Ra3SrSe4 (Cmmm)

Ra3SrSe4 was derived from Ra3SrS4 (Cmmm; itself a constructed crystal) by replacing S by Se.

Method
We optimised the atoms and lattice with plane-wave r2SCAN in our DFT code, keeping the symmetry. We then ran the hybrid HSE06 (our DFT code) on the result. For comparison we relaxed it with PBEsol (our DFT code) and the machine-learned potential PET-MAD-S 1.6.

Computing times, on virtual CPUs of a shared AMD EPYC server
Method | k-points | One run
r2SCAN (our DFT code) | 4×4×6 | 77 s on 1 CPU
PBEsol (our DFT code) | 4×4×6 | 70 s on 1 CPU
TASK (VASP) | 4×4×6 | not given
mBJ (VASP) | 4×4×6 | not given
DD-RSH-CAM (VASP) | 2×2×3 | not given
HSE06 (our DFT code) | 2×2×3 | 37 s on 2 CPUs
HSE06+BSE (VASP) | 4×4×6 | not given
PET-MAD-S 1.6 | n/a | under 1 s on 1 CPU
One run is the wall time to compute the 8-atom cell from scratch, at fixed geometry with those k-points, plus any analysis of its bands, orbitals and charges, which differs between methods. One run of DD-RSH-CAM (VASP) leaves out the run for its permittivity. The time of a method with +BSE in its name includes its semilocal bands and screening, but not the run whose gap it borrows.

Spin-orbit coupling is left out of the properties listed below, though the crystal holds Ra.

Structure
{"space_group": "Cmmm (No. 65)", "abc_angstrom": [9.502, 13.423, 4.745], "angles": [90, 90, 90], "sites": [["Se", "4h", 0.2632, 0, 0.5], ["Se", "4i", 0, 0.2573, 0], ["Sr", "2b", 0, 0.5, 0], ["Ra", "2a", 0, 0, 0], ["Ra", "4f", 0.25, 0.25, 0.5]]}

Ra has 6 Se at 3.36 to 3.45 Å; Sr has 6 Se at 3.26 to 3.27 Å.

Stability
At 0 K, r2SCAN finds no imaginary vibration at the zone centre.

Properties
Property | Method and value
Band gap (eV) | r2SCAN gives 2.55, HSE06 gives 2.99, PBEsol gives 1.98
Formation energy (eV/atom) | r2SCAN gives −2.253, PBEsol gives −1.929
Volume per atom (Å³) | r2SCAN gives 37.83, PBEsol gives 36.26, PET-MAD-S 1.6 gives 37.79
Mean static permittivity | r2SCAN gives 12.7, PBEsol gives 14.2
Bulk modulus (GPa) | PBEsol gives 39, PET-MAD-S 1.6 gives 32
Mean electronic permittivity | r2SCAN gives 4.66, PBEsol gives 5.39
Shear modulus (GPa) | PBEsol gives 22, PET-MAD-S 1.6 gives 21

In r2SCAN the gap is nearly direct; the valence edge is mainly Se p; the conduction edge is mainly Ra d. TASK in the program VASP disagrees on the band gap, giving 3.75 eV. Excitons were added by the Bethe-Salpeter equation (HSE06+BSE, in VASP), on r2SCAN bands moved rigidly to the gap of HSE06. The equation's k-mesh and limited bands can put its refractive index 5% off, or 10% near the absorption edge. HSE06's gap is often 1 to 3 eV too narrow in a wide-gap crystal, and about 1 eV in a thin film, which puts the excitons too low by as much, and an index up to 15% too high. In HSE06+BSE, the mean refractive index at 589 nm is 2.55.